Relaxed structures from a DFT study of interstitial H at the coincidence interface of Al3Sc(111) with Si-terminated 3C-SiC(111)

They can include metastable forms and reference structures, such as a clean host or a free molecule. Learned potentials proposed many of the starting structures, and made any amorphous part.

A periodic cell (Al72C52HSc24Si52), relaxed in r2SCAN with the first 42 atoms held:
201
Lattice="11.5584 0 0 -5.7792 10.0099 0 -5.7792 3.3366 24.418" pbc="T T T"
Si -1.353 5.386 20.948
Si -3.546 7.731 20.938
Si -0.467 8.432 20.938
Si -5.741 10.021 20.948
Si -2.613 10.748 20.938
Si 0.468 11.504 20.948
Si 0.934 3.042 20.951
Si 4.047 3.822 20.981
Si -4.425 4.646 20.951
Si 1.764 6.127 20.981
Si -6.657 6.952 20.981
Si 2.645 9.213 20.951
Si -7.988 12.307 20.989
C -3.136 5.917 21.523
C -0.034 6.62 21.521
C -5.331 8.262 21.521
C -2.209 8.97 21.458
C 0.899 9.693 21.523
C -4.389 11.3 21.523
C -1.26 12.028 21.521
C -0.912 3.6 21.637
C 2.263 4.311 21.634
C -6.189 5.163 21.634
C 3.079 7.427 21.634
C -7.508 10.533 21.637
C -9.764 12.778 21.637
Sc -5.177 3.928 23.545
Al -2.055 3.921 23.535
Sc 0.688 4.052 23.545
Al -0.542 6.639 23.52
Al -5.061 8.692 23.52
Sc -7.916 8.92 23.545
Al -6.658 11.362 23.535
Al -9.471 11.628 23.535
Al -1.023 11.58 23.52
Al 3.391 4.073 23.639
Al -6.547 6.259 23.639
Al -3.393 6.317 23.55
Al 2.309 6.569 23.639
Al 0.681 9.271 23.55
Al -3.914 11.323 23.55
Sc -2.209 8.97 23.655
Al 5.036 1.483 1.447
Al -0.762 6.436 1.448
Al -5.134 8.976 1.444
Al -0.75 1.415 1.515
Al 2.142 1.412 1.454
Al 7.851 1.466 1.516
Sc 0.722 3.882 1.462
Al -2.184 4.004 1.517
Al 3.618 3.963 1.515
Sc 6.505 4.044 1.461
Al 2.096 6.421 1.516
Al -3.624 6.507 1.456
Al 4.985 6.51 1.516
Sc -2.213 8.968 1.49
Al 0.623 8.977 1.455
Sc 3.472 8.97 1.459
Al 0.682 2.279 3.837
Sc 3.574 2.282 3.813
Sc 9.341 2.294 3.803
Al -0.764 4.789 3.85
Al 7.905 4.811 3.838
Al -2.217 7.294 3.846
Sc 0.657 7.293 3.815
Sc 6.455 7.314 3.815
Al -3.665 9.802 3.843
Al -0.767 9.803 3.842
Al 2.098 9.8 3.836
Al 4.994 9.796 3.845
Al 6.455 2.306 3.85
Al 2.13 4.787 3.855
Al 5.01 4.811 3.858
Al 3.548 7.295 3.858
Al -0.779 3.136 6.167
Al 2.12 3.136 6.197
Al 5 3.118 6.212
Al 7.884 3.121 6.17
Sc -2.24 5.647 6.23
Al 0.662 5.636 6.21
Al 6.437 5.628 6.206
Al -3.673 8.133 6.21
Al -0.778 8.122 6.208
Al 2.117 8.122 6.202
Al 5.011 8.13 6.21
Sc -5.088 10.634 6.211
Al -2.213 10.631 6.201
Sc 0.662 10.608 6.228
Al 3.562 10.625 6.161
Sc 3.559 5.63 6.254
Al 7.889 1.42 8.5
Al -0.783 1.478 8.455
Al -2.263 3.978 8.505
Al 5.008 1.429 8.602
Al 2.148 1.489 8.581
Sc 6.424 3.91 8.562
Sc 0.638 4 8.559
Al 3.556 3.957 8.6
Al -3.715 6.467 8.627
Al -0.812 6.467 8.611
Al 2.106 6.484 8.605
Al 5.007 6.466 8.616
Al 0.682 8.923 8.626
Al -5.097 8.993 8.606
Sc -2.225 8.965 8.559
Sc 3.603 8.973 8.556
Sc -2.237 2.281 10.687
Al 0.561 2.3 10.785
Al 6.502 2.144 10.935
Al -0.946 4.787 10.931
Al 2.161 4.888 10.893
Al -6.491 9.913 10.945
Al -3.639 9.899 10.946
Sc 3.629 2.294 10.976
Al -3.79 4.715 10.992
Al 4.96 4.789 10.958
Sc 0.604 7.213 11.018
Al -2.335 7.288 10.952
Al 3.582 7.274 10.961
Sc -5.155 7.384 11.018
Al -0.727 9.712 10.953
Al 2.227 9.73 10.992
H 1.359 3.08 12.144
Si -2.21 2.289 13.387
Si 4.019 3.855 13.436
Si -4.388 4.613 13.445
Si -1.269 5.362 13.427
Si 1.819 6.134 13.43
Si 4.88 6.902 13.432
Si -3.469 7.651 13.418
Si -0.432 8.546 13.417
Si 2.654 9.258 13.445
Si -5.814 9.964 13.436
Si -2.71 10.736 13.418
Si 0.461 11.592 13.445
Si 0.901 3.049 13.642
C 4.428 2.04 14.02
C 0.036 6.699 13.998
C -5.297 8.166 14.005
C 7.571 2.831 14.103
C -0.853 3.58 14.104
C 2.247 4.353 14.102
C 5.354 5.122 14.061
C -3.042 5.88 14.072
C 3.123 7.433 14.062
C -2.21 8.976 14.056
C 0.889 9.792 14.075
C -7.555 10.495 14.1
C -4.466 11.25 14.082
Si 0.03 6.686 15.935
Si -5.308 8.176 15.936
Si -1.339 12.051 15.945
Si -3.987 2.81 15.969
Si -0.878 3.586 15.984
Si 2.245 4.368 15.992
Si 5.35 5.113 15.96
Si -3.073 5.881 15.959
Si 3.136 7.435 15.961
Si -2.206 8.973 15.951
Si 0.905 9.766 15.962
Si -7.542 10.509 15.968
Si -4.447 11.261 15.979
C -1.751 7.179 16.544
C -3.988 9.471 16.548
C -0.88 10.261 16.549
C 2.67 2.557 16.564
C 5.779 3.316 16.564
C -2.653 4.09 16.579
C 0.461 4.888 16.567
C 3.579 5.64 16.58
C -4.867 6.389 16.553
C 1.36 7.957 16.554
C -7.08 8.704 16.56
C 2.244 11.027 16.579
C -6.212 11.798 16.582
Si -1.765 7.176 18.442
Si -3.983 9.485 18.446
Si -0.873 10.25 18.445
Si 2.684 2.555 18.463
Si 5.787 3.308 18.459
Si -2.656 4.088 18.465
Si 0.449 4.882 18.463
Si 3.575 5.637 18.475
Si -4.875 6.404 18.455
Si 1.35 7.944 18.456
Si -7.079 8.715 18.457
Si 2.246 11.025 18.463
Si -6.214 11.801 18.467
C -3.55 7.686 19.033
C -0.423 8.449 19.034
C -2.648 10.776 19.035
C 0.893 3.088 19.065
C 4.019 3.842 19.082
C -4.442 4.588 19.064
C -1.338 5.373 19.054
C 1.796 6.145 19.081
C -6.655 6.919 19.081
C 2.706 9.226 19.063
C -5.759 10.017 19.053
C 0.475 11.524 19.053
C -7.987 12.308 19.091

A periodic cell (Al72C52HSc24Si52), relaxed in r2SCAN with the first 42 atoms held:
201
Lattice="11.5584 0 0 -5.7792 10.0099 0 -5.7792 3.3366 24.418" pbc="T T T"
Si -1.353 5.386 20.948
Si -3.546 7.731 20.938
Si -0.467 8.432 20.938
Si -5.741 10.021 20.948
Si -2.613 10.748 20.938
Si 0.468 11.504 20.948
Si 0.934 3.042 20.951
Si 4.047 3.822 20.981
Si -4.425 4.646 20.951
Si 1.764 6.127 20.981
Si -6.657 6.952 20.981
Si 2.645 9.213 20.951
Si -7.988 12.307 20.989
C -3.136 5.917 21.523
C -0.034 6.62 21.521
C -5.331 8.262 21.521
C -2.209 8.97 21.458
C 0.899 9.693 21.523
C -4.389 11.3 21.523
C -1.26 12.028 21.521
C -0.912 3.6 21.637
C 2.263 4.311 21.634
C -6.189 5.163 21.634
C 3.079 7.427 21.634
C -7.508 10.533 21.637
C -9.764 12.778 21.637
Sc -5.177 3.928 23.545
Al -2.055 3.921 23.535
Sc 0.688 4.052 23.545
Al -0.542 6.639 23.52
Al -5.061 8.692 23.52
Sc -7.916 8.92 23.545
Al -6.658 11.362 23.535
Al -9.471 11.628 23.535
Al -1.023 11.58 23.52
Al 3.391 4.073 23.639
Al -6.547 6.259 23.639
Al -3.393 6.317 23.55
Al 2.309 6.569 23.639
Al 0.681 9.271 23.55
Al -3.914 11.323 23.55
Sc -2.209 8.97 23.655
Al -0.745 1.415 1.519
Al 2.144 1.412 1.46
Al 5.038 1.482 1.452
Al 7.855 1.466 1.519
Sc 0.725 3.881 1.465
Al -2.181 4.003 1.52
Al 3.621 3.963 1.52
Sc 6.507 4.043 1.467
Al -0.759 6.435 1.45
Al 2.099 6.42 1.52
Al -3.622 6.507 1.459
Al 4.988 6.51 1.52
Al -5.13 8.977 1.45
Sc -2.21 8.968 1.493
Al 0.627 8.976 1.458
Sc 3.476 8.969 1.463
Al 0.69 2.277 3.844
Sc 3.583 2.283 3.825
Sc 9.348 2.292 3.809
Al 7.91 4.809 3.847
Al -2.213 7.294 3.85
Sc 0.663 7.293 3.822
Sc 6.461 7.311 3.825
Al -0.763 9.803 3.848
Al 2.107 9.799 3.844
Al 6.461 2.307 3.859
Al -0.758 4.787 3.854
Al 2.136 4.785 3.865
Al 5.017 4.809 3.87
Al 3.555 7.293 3.866
Al -3.662 9.804 3.85
Al 5.002 9.795 3.854
Al -0.769 3.136 6.176
Al 2.131 3.136 6.215
Al 5.015 3.12 6.242
Al 7.889 3.122 6.183
Al 0.672 5.634 6.219
Al 6.444 5.617 6.231
Sc -2.229 5.653 6.226
Al -3.669 8.136 6.215
Al -0.769 8.122 6.214
Al 2.128 8.118 6.212
Al 5.019 8.129 6.222
Sc -5.081 10.642 6.238
Al -2.209 10.637 6.211
Sc 0.667 10.603 6.228
Al 3.575 10.625 6.173
Sc 3.567 5.627 6.269
Al 7.916 1.397 8.477
Al -0.753 1.487 8.516
Al -2.226 3.981 8.482
Al 5.007 1.423 8.598
Al 2.137 1.5 8.632
Sc 6.457 3.891 8.648
Sc 0.646 4.003 8.567
Al 3.565 3.958 8.633
Al -3.709 6.474 8.624
Al -0.803 6.467 8.613
Al 2.115 6.465 8.624
Al 5.015 6.455 8.63
Al 0.691 8.924 8.64
Al -5.092 8.999 8.616
Sc -2.229 8.966 8.556
Sc 3.619 8.964 8.567
H 7.464 3.284 10.529
Sc -2.29 2.327 10.693
Al 6.433 1.899 10.944
Al -0.935 4.807 10.935
Al -2.328 7.317 10.945
Al -6.481 9.961 10.943
Sc 3.658 2.283 11.025
Al 0.635 2.44 11.002
Al 2.123 4.824 10.973
Al 4.94 4.8 10.998
Sc 0.613 7.197 11.031
Al 3.577 7.253 10.966
Sc -5.164 7.412 11.016
Al -0.774 9.642 10.96
Al 2.257 9.702 10.996
Al -3.639 9.908 10.956
Al -3.701 4.913 11.074
Si -2.207 2.3 13.394
Si 0.888 3.03 13.45
Si 4.013 3.867 13.439
Si -1.27 5.358 13.443
Si 1.82 6.135 13.434
Si 4.881 6.902 13.438
Si -3.475 7.651 13.428
Si -0.434 8.544 13.429
Si -5.811 9.969 13.443
Si -2.726 10.724 13.423
Si -4.388 4.615 13.466
Si 2.655 9.259 13.45
Si 0.459 11.592 13.454
C 4.417 2.042 14.003
C 0.036 6.701 13.999
C -5.301 8.167 14.004
C 7.566 2.831 14.103
C -0.856 3.579 14.099
C 2.235 4.346 14.063
C 5.355 5.124 14.066
C -3.044 5.886 14.085
C 3.123 7.435 14.062
C -2.211 8.972 14.062
C 0.887 9.792 14.079
C -7.556 10.499 14.099
C -4.468 11.242 14.076
Si 0.029 6.685 15.937
Si -5.31 8.179 15.939
Si -1.348 12.053 15.938
Si -3.988 2.813 15.971
Si -0.875 3.584 15.967
Si 2.23 4.358 15.962
Si 5.346 5.114 15.964
Si -3.075 5.883 15.968
Si 3.135 7.433 15.961
Si -2.21 8.972 15.956
Si 0.903 9.765 15.964
Si -7.542 10.511 15.967
Si -4.453 11.269 15.963
C -1.752 7.179 16.549
C -3.991 9.474 16.547
C -0.884 10.263 16.547
C 2.664 2.558 16.555
C 5.775 3.316 16.561
C -2.654 4.09 16.58
C 0.459 4.886 16.559
C 3.57 5.635 16.57
C -4.871 6.39 16.556
C 1.359 7.957 16.555
C -7.082 8.705 16.56
C 2.242 11.027 16.578
C -6.215 11.799 16.578
Si -1.765 7.176 18.445
Si -3.985 9.486 18.444
Si -0.875 10.252 18.444
Si 2.681 2.556 18.456
Si 5.785 3.308 18.458
Si -2.656 4.087 18.464
Si 0.448 4.881 18.457
Si 3.571 5.635 18.469
Si -4.878 6.404 18.457
Si 1.349 7.943 18.456
Si -7.08 8.716 18.457
Si 2.245 11.025 18.463
Si -6.215 11.801 18.463
C -3.552 7.686 19.034
C -0.423 8.451 19.034
C -2.65 10.777 19.034
C 0.892 3.088 19.063
C 4.017 3.841 19.08
C -4.444 4.588 19.064
C -1.338 5.372 19.054
C 1.794 6.145 19.08
C -6.658 6.918 19.08
C 2.705 9.227 19.063
C -5.761 10.017 19.053
C 0.474 11.524 19.053
C -7.988 12.308 19.091

A periodic cell (Al72C52HSc24Si52), relaxed in r2SCAN with the first 42 atoms held:
201
Lattice="11.5584 0 0 -5.7792 10.0099 0 -5.7792 3.3366 24.418" pbc="T T T"
Si -1.353 5.386 20.948
Si -3.546 7.731 20.938
Si -0.467 8.432 20.938
Si -5.741 10.021 20.948
Si -2.613 10.748 20.938
Si 0.468 11.504 20.948
Si 0.934 3.042 20.951
Si 4.047 3.822 20.981
Si -4.425 4.646 20.951
Si 1.764 6.127 20.981
Si -6.657 6.952 20.981
Si 2.645 9.213 20.951
Si -7.988 12.307 20.989
C -3.136 5.917 21.523
C -0.034 6.62 21.521
C -5.331 8.262 21.521
C -2.209 8.97 21.458
C 0.899 9.693 21.523
C -4.389 11.3 21.523
C -1.26 12.028 21.521
C -0.912 3.6 21.637
C 2.263 4.311 21.634
C -6.189 5.163 21.634
C 3.079 7.427 21.634
C -7.508 10.533 21.637
C -9.764 12.778 21.637
Sc -5.177 3.928 23.545
Al -2.055 3.921 23.535
Sc 0.688 4.052 23.545
Al -0.542 6.639 23.52
Al -5.061 8.692 23.52
Sc -7.916 8.92 23.545
Al -6.658 11.362 23.535
Al -9.471 11.628 23.535
Al -1.023 11.58 23.52
Al 3.391 4.073 23.639
Al -6.547 6.259 23.639
Al -3.393 6.317 23.55
Al 2.309 6.569 23.639
Al 0.681 9.271 23.55
Al -3.914 11.323 23.55
Sc -2.209 8.97 23.655
Al 5.045 1.492 1.448
Al -0.752 6.442 1.444
Al -0.738 1.423 1.519
Al 2.152 1.42 1.458
Al 7.863 1.476 1.516
Sc 0.733 3.889 1.462
Al -2.174 4.012 1.519
Al 3.628 3.971 1.519
Sc 6.514 4.052 1.462
Al 2.106 6.428 1.514
Al -3.615 6.515 1.456
Al 4.997 6.519 1.515
Al -5.122 8.987 1.451
Sc -2.203 8.976 1.492
Al 0.633 8.986 1.454
Sc 3.484 8.978 1.462
Al 0.703 2.294 3.843
Sc 3.595 2.297 3.822
Al 6.476 2.322 3.849
Sc 9.363 2.309 3.81
Al 7.924 4.826 3.84
Al -2.198 7.307 3.842
Sc 0.677 7.305 3.806
Sc 6.475 7.33 3.82
Al -3.645 9.82 3.85
Al -0.748 9.819 3.843
Al 2.122 9.816 3.84
Al -0.744 4.802 3.851
Al 2.15 4.8 3.859
Al 5.031 4.825 3.861
Al 3.569 7.308 3.857
Al 5.017 9.814 3.853
Al 5.031 3.142 6.222
Al 7.916 3.144 6.178
Al -0.743 3.163 6.178
Al 2.147 3.162 6.21
Sc -2.212 5.669 6.227
Al 0.692 5.667 6.215
Al 6.465 5.651 6.211
Al -0.75 8.148 6.189
Al 2.152 8.146 6.187
Al -3.641 8.16 6.212
Al 5.039 8.156 6.214
Sc 0.695 10.642 6.215
Sc -5.057 10.664 6.232
Al -2.183 10.664 6.216
Al 3.598 10.656 6.178
Sc 3.59 5.651 6.259
Al 7.928 1.439 8.527
Al -0.712 1.515 8.509
Al -2.219 4.005 8.51
Al 0.715 8.925 8.501
Al 5.066 1.444 8.627
Al 2.18 1.526 8.628
Sc 6.463 3.936 8.565
Sc 0.675 4.041 8.571
Al 3.593 3.978 8.621
Al -3.678 6.49 8.626
Al -0.778 6.496 8.597
Al 2.157 6.497 8.609
Al 5.048 6.487 8.621
Al -5.054 9.013 8.608
Sc -2.186 8.988 8.565
Sc 3.644 8.998 8.568
Sc -2.165 2.344 10.708
H 0.816 9.268 10.845
Al 6.575 2.201 10.941
Al -0.896 4.871 10.945
Al -3.629 9.941 10.943
Al -6.361 9.999 10.925
Sc 3.711 2.31 11.033
Al 0.723 2.483 10.996
Al -3.75 4.751 10.999
Al 5.01 4.812 10.974
Al 2.165 4.89 10.971
Al -2.295 7.303 10.956
Sc 0.679 7.325 10.953
Al 3.636 7.279 10.956
Sc -5.117 7.413 11.028
Al -0.871 9.725 11.018
Al 2.479 9.8 11.053
Si -2.217 2.282 13.406
Si 4 3.868 13.436
Si -4.399 4.606 13.448
Si 1.789 6.136 13.433
Si 4.869 6.897 13.435
Si -3.478 7.639 13.431
Si -0.456 8.509 13.442
Si -5.817 9.966 13.448
Si -2.73 10.716 13.428
Si 0.446 11.577 13.434
Si 0.878 3.022 13.454
Si -1.284 5.336 13.458
Si 2.661 9.246 13.473
C 4.409 2.036 13.995
C 0.013 6.678 14.033
C -5.309 8.158 13.999
C 7.554 2.818 14.098
C -0.865 3.564 14.11
C 2.222 4.343 14.061
C 5.345 5.118 14.06
C -3.057 5.869 14.081
C 3.111 7.423 14.068
C -2.225 8.962 14.073
C 0.877 9.775 14.066
C -7.558 10.489 14.116
C -4.473 11.236 14.078
Si -5.316 8.172 15.938
Si -1.352 12.048 15.935
Si -3.997 2.803 15.967
Si -0.881 3.574 15.975
Si 2.223 4.353 15.961
Si 5.339 5.108 15.961
Si -3.085 5.872 15.967
Si 0.017 6.672 15.951
Si 3.127 7.423 15.964
Si -2.219 8.964 15.962
Si 0.894 9.756 15.959
Si -7.546 10.504 15.977
Si -4.458 11.263 15.965
C -0.889 10.258 16.545
C 2.66 2.553 16.553
C 5.769 3.31 16.559
C -2.662 4.081 16.58
C 0.453 4.875 16.569
C 3.564 5.627 16.572
C -4.878 6.383 16.556
C -1.763 7.171 16.555
C 1.351 7.95 16.558
C -7.088 8.696 16.563
C -3.999 9.468 16.55
C 2.235 11.019 16.578
C -6.218 11.792 16.585
Si -1.772 7.172 18.448
Si -3.99 9.482 18.446
Si -0.878 10.249 18.443
Si 2.679 2.553 18.456
Si 5.781 3.304 18.457
Si -2.661 4.082 18.464
Si 0.445 4.874 18.461
Si 3.567 5.63 18.47
Si -4.882 6.4 18.457
Si 1.345 7.94 18.457
Si -7.084 8.71 18.459
Si 2.24 11.021 18.463
Si -6.217 11.797 18.467
C -3.557 7.683 19.036
C -0.428 8.447 19.035
C -2.653 10.774 19.034
C 0.891 3.084 19.066
C 4.014 3.838 19.081
C -4.447 4.585 19.064
C -1.342 5.368 19.055
C 1.792 6.141 19.081
C -6.661 6.914 19.081
C 2.702 9.223 19.064
C -5.764 10.013 19.056
C 0.47 11.521 19.053
C -7.991 12.304 19.091

A periodic cell (Al72C52HSc24Si52), relaxed in r2SCAN with the first 42 atoms held:
201
Lattice="11.5584 0 0 -5.7792 10.0099 0 -5.7792 3.3366 24.418" pbc="T T T"
Si -1.353 5.386 20.948
Si -3.546 7.731 20.938
Si -0.467 8.432 20.938
Si -5.741 10.021 20.948
Si -2.613 10.748 20.938
Si 0.468 11.504 20.948
Si 0.934 3.042 20.951
Si 4.047 3.822 20.981
Si -4.425 4.646 20.951
Si 1.764 6.127 20.981
Si -6.657 6.952 20.981
Si 2.645 9.213 20.951
Si -7.988 12.307 20.989
C -3.136 5.917 21.523
C -0.034 6.62 21.521
C -5.331 8.262 21.521
C -2.209 8.97 21.458
C 0.899 9.693 21.523
C -4.389 11.3 21.523
C -1.26 12.028 21.521
C -0.912 3.6 21.637
C 2.263 4.311 21.634
C -6.189 5.163 21.634
C 3.079 7.427 21.634
C -7.508 10.533 21.637
C -9.764 12.778 21.637
Sc -5.177 3.928 23.545
Al -2.055 3.921 23.535
Sc 0.688 4.052 23.545
Al -0.542 6.639 23.52
Al -5.061 8.692 23.52
Sc -7.916 8.92 23.545
Al -6.658 11.362 23.535
Al -9.471 11.628 23.535
Al -1.023 11.58 23.52
Al 3.391 4.073 23.639
Al -6.547 6.259 23.639
Al -3.393 6.317 23.55
Al 2.309 6.569 23.639
Al 0.681 9.271 23.55
Al -3.914 11.323 23.55
Sc -2.209 8.97 23.655
Al 5.036 1.487 1.446
Al -0.76 6.439 1.446
Al -5.132 8.98 1.445
Al -0.747 1.418 1.514
Al 2.143 1.415 1.454
Al 7.853 1.47 1.513
Sc 0.724 3.884 1.459
Al -2.182 4.008 1.515
Al 3.619 3.967 1.516
Sc 6.506 4.048 1.458
Al 2.097 6.424 1.515
Al -3.623 6.511 1.454
Al 4.986 6.514 1.515
Sc -2.212 8.972 1.488
Al 0.624 8.98 1.454
Sc 3.474 8.972 1.458
Al 0.685 2.286 3.836
Sc 3.577 2.288 3.814
Al 6.457 2.313 3.843
Sc 9.345 2.3 3.796
Al -0.759 4.795 3.844
Al 7.907 4.819 3.832
Al -2.215 7.303 3.84
Sc 0.66 7.301 3.814
Sc 6.458 7.321 3.815
Al -3.663 9.81 3.843
Al -0.767 9.809 3.839
Al 2.104 9.806 3.834
Al 4.997 9.803 3.845
Al 2.132 4.793 3.856
Al 5.012 4.818 3.856
Al 3.551 7.301 3.857
Al -0.771 3.149 6.156
Al 2.123 3.147 6.202
Al 5.002 3.128 6.211
Al 7.885 3.133 6.154
Al 0.668 5.646 6.21
Al 6.439 5.639 6.202
Sc -2.235 5.664 6.214
Al -3.669 8.147 6.209
Al -0.774 8.134 6.204
Al 2.124 8.13 6.201
Al 5.014 8.141 6.211
Sc -5.082 10.649 6.219
Al -2.213 10.646 6.206
Sc 0.659 10.615 6.213
Al 3.57 10.634 6.154
Sc 3.562 5.638 6.257
Al 7.881 1.422 8.454
Al -0.74 1.487 8.468
Al -2.257 4.002 8.454
Al 5.011 1.439 8.599
Al 2.14 1.506 8.621
Sc 6.431 3.92 8.556
Sc 0.633 4.013 8.557
Al 3.557 3.964 8.615
Al -3.71 6.481 8.618
Al -0.806 6.481 8.601
Al 2.112 6.481 8.615
Al 5.012 6.475 8.615
Al 0.688 8.934 8.619
Al -5.089 8.999 8.604
Sc -2.22 8.977 8.557
Sc 3.612 8.988 8.557
Sc -2.251 2.312 10.572
Al 6.524 2.147 10.924
Al -0.955 4.814 10.928
Al -2.329 7.3 10.948
Al -0.714 9.717 10.949
Al -3.619 9.912 10.949
Al -6.467 9.955 10.929
Sc 3.658 2.297 11.01
Al 0.655 2.457 10.983
Al -3.785 4.724 10.979
Al 2.13 4.846 10.953
Al 4.965 4.798 10.957
Sc 0.614 7.224 11.006
Al 3.587 7.279 10.958
Sc -5.152 7.396 11.008
Al 2.243 9.747 10.989
H -1.706 2.15 12.274
Si 0.896 3.021 13.447
Si 4.015 3.861 13.426
Si -4.388 4.626 13.431
Si -1.28 5.353 13.436
Si 1.814 6.134 13.425
Si 4.881 6.9 13.425
Si -3.473 7.649 13.415
Si -0.437 8.532 13.416
Si 2.646 9.257 13.442
Si -5.803 9.967 13.44
Si -2.719 10.721 13.417
Si 0.451 11.574 13.423
Si -2.194 2.29 13.656
C 4.425 2.039 14.005
C 0.032 6.689 14.005
C -5.304 8.166 14.005
C 7.576 2.822 14.095
C -0.854 3.577 14.139
C 2.234 4.343 14.06
C 5.357 5.118 14.059
C -3.049 5.88 14.076
C 3.122 7.434 14.059
C -2.21 8.968 14.057
C 0.884 9.785 14.076
C -7.556 10.489 14.139
C -4.463 11.239 14.08
Si 0.028 6.682 15.936
Si -5.306 8.175 15.937
Si -1.345 12.047 15.934
Si -3.994 2.81 15.987
Si -0.86 3.591 16.005
Si 2.235 4.355 15.958
Si 5.347 5.113 15.955
Si -3.077 5.88 15.962
Si 3.133 7.428 15.957
Si -2.209 8.968 15.951
Si 0.9 9.761 15.962
Si -7.537 10.489 16.005
Si -4.447 11.265 15.966
C -1.753 7.175 16.546
C -3.989 9.47 16.547
C -0.883 10.26 16.546
C 2.668 2.556 16.554
C 5.777 3.313 16.557
C -2.653 4.088 16.586
C 0.466 4.887 16.569
C 3.572 5.631 16.567
C -4.87 6.387 16.554
C 1.359 7.954 16.554
C -7.08 8.694 16.569
C 2.242 11.022 16.586
C -6.21 11.794 16.591
Si -1.766 7.175 18.443
Si -3.983 9.483 18.444
Si -0.875 10.249 18.443
Si 2.684 2.554 18.456
Si 5.786 3.307 18.459
Si -2.657 4.087 18.47
Si 0.453 4.881 18.464
Si 3.572 5.632 18.467
Si -4.877 6.402 18.456
Si 1.349 7.942 18.456
Si -7.079 8.709 18.464
Si 2.243 11.023 18.47
Si -6.211 11.798 18.473
C -3.551 7.684 19.033
C -0.424 8.449 19.033
C -2.649 10.775 19.033
C 0.895 3.088 19.065
C 4.019 3.839 19.078
C -4.444 4.587 19.064
C -1.337 5.371 19.054
C 1.797 6.144 19.08
C -6.657 6.914 19.08
C 2.705 9.225 19.064
C -5.76 10.013 19.055
C 0.473 11.523 19.053
C -7.987 12.306 19.093
